Relaxed structures: P63/mmc Zr(0001) on F-43m ZnSe(110)

10 cells of Zr(0001) on 4 of ZnSe(110), with [1-100] along [001]; the film is strained by +0.7% and −1.3% in the plane and +0.2% along its normal. The learned potential PET-MAD placed the film on the substrate, for up to three pairs of terminations. DFT then relaxed up to 6 Å on each side of the interface, with the rest of the substrate held and the rest of the film rigid, and the same atoms of each slab alone.

The interface (Se40Zn40Zr50), relaxed in r2SCAN+rVV10:
130
Lattice="0 5.6447 0 -15.9657 0 0 0 0 44.8" pbc="T T F"
Se -11.977 4.357 7.075
Se -7.986 4.357 7.075
Se -3.995 4.357 7.075
Se -0.003 4.357 7.075
Zn -13.975 3.236 7.708
Zn -9.983 3.236 7.708
Zn -5.992 3.236 7.708
Zn -2 3.236 7.708
Zn -11.973 5.633 9.144
Zn -7.982 5.633 9.144
Zn -3.991 5.633 9.144
Zn 0.001 5.633 9.144
Se -13.971 1.408 9.245
Se -9.979 1.408 9.245
Se -5.988 1.408 9.245
Se -1.996 1.408 9.245
Zn -13.969 2.833 11.244
Zn -9.977 2.833 11.244
Zn -5.986 2.833 11.244
Zn -1.994 2.833 11.244
Se -11.974 4.252 11.2
Se -7.982 4.252 11.2
Se -3.991 4.252 11.2
Se 0 4.252 11.2
Zn -11.974 0 13.214
Zn -7.983 0 13.214
Zn -3.991 0 13.214
Zn 0 0 13.214
Se -13.97 1.411 13.214
Se -9.979 1.411 13.214
Se -5.987 1.411 13.214
Se -1.996 1.411 13.214
Zn -13.97 2.822 15.209
Zn -9.979 2.822 15.209
Zn -5.987 2.822 15.209
Zn -1.996 2.822 15.209
Se -11.974 4.234 15.209
Se -7.983 4.234 15.209
Se -3.991 4.234 15.209
Se 0 4.234 15.209
Zn -11.974 0 17.205
Zn -7.983 0 17.205
Zn -3.991 0 17.205
Zn 0 0 17.205
Se -13.97 1.411 17.205
Se -9.979 1.411 17.205
Se -5.987 1.411 17.205
Se -1.996 1.411 17.205
Zn -13.97 2.822 19.201
Zn -9.979 2.822 19.201
Zn -5.987 2.822 19.201
Zn -1.996 2.822 19.201
Se -11.974 4.234 19.201
Se -7.983 4.234 19.201
Se -3.991 4.234 19.201
Se 0 4.234 19.201
Zn -7.987 0.048 21.147
Zn -3.985 0.049 21.147
Zn -11.941 0.028 21.166
Zn -0.032 0.028 21.166
Se -13.969 1.357 21.166
Se -9.965 1.445 21.245
Se -5.987 1.44 21.211
Se -2.007 1.445 21.245
Zn -5.985 2.944 23.124
Se -15.962 4.138 23.053
Se -11.975 4.136 23.053
Se -3.983 4.332 23.15
Zn -13.969 2.72 23.163
Se -7.988 4.331 23.15
Zn -9.924 2.828 23.29
Zn -2.048 2.83 23.288
Se -13.971 1.727 25.438
Se -5.985 2.04 25.439
Zn -15.749 4.566 25.391
Zn -12.177 4.56 25.393
Zn -7.638 5.248 25.378
Zn -4.324 5.25 25.379
Se -9.912 1.993 25.643
Se -2.064 1.994 25.64
Zr -7.625 3.222 27.439
Zr -4.342 3.221 27.439
Zr -15.589 0.698 27.477
Zr -12.341 0.703 27.471
Zr -5.983 0.339 27.562
Zr -13.965 3.598 27.553
Zr -9.2 0.378 27.673
Zr -2.764 0.378 27.674
Zr -10.831 3.5 27.691
Zr -1.136 3.497 27.686
Zr -13.963 1.622 29.991
Zr -5.982 4.255 30.004
Zr -10.786 1.517 30.083
Zr -7.561 1.492 30.074
Zr -4.404 1.491 30.075
Zr -1.177 1.52 30.083
Zr -9.087 4.272 30.123
Zr -2.877 4.271 30.122
Zr -15.566 4.48 30.108
Zr -12.368 4.484 30.107
Zr -15.563 0.532 32.664
Zr -12.37 0.532 32.664
Zr -9.176 0.532 32.664
Zr -5.983 0.532 32.664
Zr -2.79 0.532 32.664
Zr -13.966 3.355 32.664
Zr -10.773 3.355 32.664
Zr -7.58 3.355 32.664
Zr -4.387 3.355 32.664
Zr -1.194 3.355 32.664
Zr -13.965 1.511 35.275
Zr -10.771 1.511 35.275
Zr -7.578 1.511 35.275
Zr -4.385 1.511 35.275
Zr -1.192 1.511 35.275
Zr -15.561 4.334 35.275
Zr -12.368 4.334 35.275
Zr -9.175 4.334 35.275
Zr -5.982 4.334 35.275
Zr -2.789 4.334 35.275
Zr -15.575 0.537 37.706
Zr -12.382 0.537 37.706
Zr -9.189 0.537 37.706
Zr -5.996 0.537 37.706
Zr -2.803 0.537 37.706
Zr -13.979 3.359 37.706
Zr -10.786 3.359 37.706
Zr -7.593 3.359 37.706
Zr -4.399 3.359 37.706
Zr -1.206 3.359 37.706

The strained slab of P63/mmc Zr(0001) alone (Zr50), relaxed in r2SCAN+rVV10:
50
Lattice="0 5.6447 0 -15.9657 0 0 0 0 24" pbc="T T F"
Zr -15.557 0.57 6.959
Zr -12.356 0.569 6.959
Zr -9.171 0.572 6.957
Zr -5.973 0.564 6.957
Zr -2.775 0.572 6.957
Zr -13.956 3.392 6.96
Zr -10.763 3.386 6.958
Zr -7.564 3.391 6.959
Zr -4.382 3.392 6.96
Zr -1.182 3.386 6.957
Zr -13.97 1.555 9.374
Zr -10.776 1.557 9.373
Zr -7.584 1.556 9.373
Zr -4.391 1.556 9.373
Zr -1.198 1.558 9.373
Zr -15.567 4.378 9.375
Zr -12.373 4.378 9.375
Zr -9.18 4.379 9.374
Zr -5.987 4.378 9.375
Zr -2.793 4.379 9.374
Zr -15.561 0.551 12.001
Zr -12.368 0.551 12.001
Zr -9.175 0.551 12.001
Zr -5.982 0.551 12.001
Zr -2.789 0.551 12.001
Zr -13.965 3.374 12.001
Zr -10.772 3.374 12.001
Zr -7.578 3.374 12.001
Zr -4.385 3.374 12.001
Zr -1.192 3.374 12.001
Zr -13.963 1.53 14.611
Zr -10.77 1.53 14.611
Zr -7.577 1.53 14.611
Zr -4.384 1.53 14.611
Zr -1.191 1.53 14.611
Zr -15.56 4.353 14.611
Zr -12.367 4.353 14.611
Zr -9.174 4.353 14.611
Zr -5.98 4.353 14.611
Zr -2.787 4.353 14.611
Zr -15.574 0.556 17.042
Zr -12.381 0.556 17.042
Zr -9.188 0.556 17.042
Zr -5.995 0.556 17.042
Zr -2.801 0.556 17.042
Zr -13.977 3.378 17.042
Zr -10.784 3.378 17.042
Zr -7.591 3.378 17.042
Zr -4.398 3.378 17.042
Zr -1.205 3.378 17.042
